Relaxed structures: F-43m CdTe(110) on I4/mmm Rb2CaH4(001)

2 cells of CdTe(110) on 3 of Rb2CaH4(001), with [1-10] along [010]; the film is strained by +2.5% and −3.4% in the plane and +0.0% along its normal. The learned potential PET-MAD placed the film on the substrate, for up to three pairs of terminations. DFT then relaxed up to 6 Å on each side of the interface, with the rest of the substrate held and the rest of the film rigid, and the same atoms of each slab alone.

The interface (9 Ca, 20 Cd, 36 H, 18 Rb and 20 Te atoms), relaxed in r2SCAN+rVV10:
103
Lattice="4.459 0 0 0 13.3771 0 0 0 57.6" pbc="T T F"
H 0 4.451 7.059
H 0 8.91 7.059
H 0 13.369 7.059
Rb 2.23 2.224 7.155
Rb 2.23 6.683 7.155
Rb 2.23 11.142 7.155
H 2.227 0.002 9.369
Ca 4.458 0.001 9.351
H 0.004 2.231 9.372
H 2.227 4.461 9.369
Ca 4.458 4.46 9.351
H 0.004 6.69 9.372
H 2.227 8.92 9.369
Ca 4.458 8.919 9.351
H 0.004 11.149 9.372
Rb 2.229 2.229 11.525
Rb 2.229 6.689 11.525
Rb 2.229 11.148 11.525
H 0 0 11.649
H 0 4.459 11.649
H 0 8.918 11.649
H 2.229 2.229 14.401
H 2.229 6.689 14.401
H 2.229 11.148 14.401
Rb 0 0 14.525
Rb 0 4.459 14.525
Rb 0 8.918 14.525
H 2.229 0 16.703
H 0 2.229 16.703
Ca 2.229 2.229 16.703
H 2.229 4.459 16.703
H 0 6.689 16.703
Ca 2.229 6.689 16.703
H 2.229 8.918 16.703
H 0 11.148 16.703
Ca 2.229 11.148 16.703
Rb 0 0 18.882
Rb 0 4.459 18.882
Rb 0 8.918 18.882
H 2.229 2.229 19.005
H 2.229 6.689 19.005
H 2.229 11.148 19.005
H 0 0 21.758
H 0 4.459 21.758
H 0 8.918 21.758
Rb 2.229 2.229 21.881
Rb 2.229 6.689 21.881
Rb 2.229 11.148 21.881
H 4.457 11.146 23.908
H 2.228 0.034 23.967
Ca 4.457 4.488 24.035
H 4.456 6.655 24.016
H 2.227 8.922 23.995
Ca 4.457 8.91 24.037
Ca 4.457 13.351 24.009
H 4.456 2.266 24.178
H 2.228 4.365 24.315
H 4.457 9.119 26.24
Rb 2.228 11.149 26.192
H 0 13.283 26.249
Rb 2.229 1.773 26.371
Rb 2.229 7.337 26.928
H 0 5.947 27.835
Cd 0 5.057 29.393
Te 2.23 3.348 29.473
Te 2.23 9.941 29.572
Cd 0.001 11.348 30.346
Cd 2.228 1.915 31.812
Te 0.003 6.652 31.819
Te 4.458 0.164 31.972
Cd 2.232 8.342 31.959
Te 2.231 3.405 34.198
Cd 0.001 5.12 34.198
Te 2.231 10.094 34.198
Cd 0.001 11.808 34.198
Te 0.001 0.061 36.505
Cd 2.23 1.776 36.505
Te 0.001 6.749 36.505
Cd 2.23 8.464 36.505
Te 2.231 3.405 38.811
Cd 0.001 5.12 38.812
Te 2.231 10.094 38.811
Cd 0.001 11.808 38.812
Te 0.001 0.061 41.118
Cd 2.23 1.776 41.119
Te 0.001 6.749 41.118
Cd 2.23 8.464 41.119
Te 2.231 3.405 43.425
Cd 0.001 5.12 43.425
Te 2.231 10.094 43.425
Cd 0.001 11.808 43.425
Te 0.001 0.061 45.732
Cd 2.23 1.776 45.732
Te 0.001 6.749 45.732
Cd 2.23 8.464 45.732
Te 2.231 3.459 47.988
Te 2.231 10.148 47.988
Cd 0.002 5.197 48.127
Cd 0.002 11.885 48.127
Cd 2.232 1.305 49.715
Cd 2.232 7.994 49.715
Te 0.003 6.597 50.548
Te 0.003 13.285 50.548

The strained slab of F-43m CdTe(110) alone (20 Cd and 20 Te atoms), relaxed in r2SCAN+rVV10:
40
Lattice="4.459 0 0 0 13.3771 0 0 0 34.56" pbc="T T F"
Te 2.234 3.267 6.701
Te 2.234 9.956 6.701
Cd 0.004 4.645 7.535
Cd 0.004 11.334 7.535
Cd 2.233 1.851 9.114
Cd 2.233 8.539 9.114
Te 0.004 0.113 9.259
Te 0.004 6.802 9.259
Te 2.233 3.399 11.513
Cd 0.003 5.114 11.513
Te 2.233 10.088 11.513
Cd 0.003 11.803 11.513
Te 0.003 0.055 13.819
Cd 2.232 1.77 13.82
Te 0.003 6.743 13.819
Cd 2.232 8.458 13.82
Te 2.233 3.399 16.126
Cd 0.003 5.114 16.127
Te 2.233 10.088 16.126
Cd 0.003 11.803 16.127
Te 0.003 0.055 18.433
Cd 2.232 1.77 18.433
Te 0.003 6.743 18.433
Cd 2.232 8.458 18.433
Te 2.233 3.399 20.74
Cd 0.003 5.114 20.74
Te 2.233 10.088 20.74
Cd 0.003 11.803 20.74
Te 0.003 0.055 23.047
Cd 2.232 1.77 23.047
Te 0.003 6.743 23.047
Cd 2.232 8.458 23.047
Te 2.233 3.453 25.303
Te 2.233 10.142 25.303
Cd 0.004 5.191 25.442
Cd 0.004 11.879 25.442
Cd 2.234 1.299 27.03
Cd 2.234 7.987 27.03
Te 0.004 6.591 27.863
Te 0.004 13.279 27.863
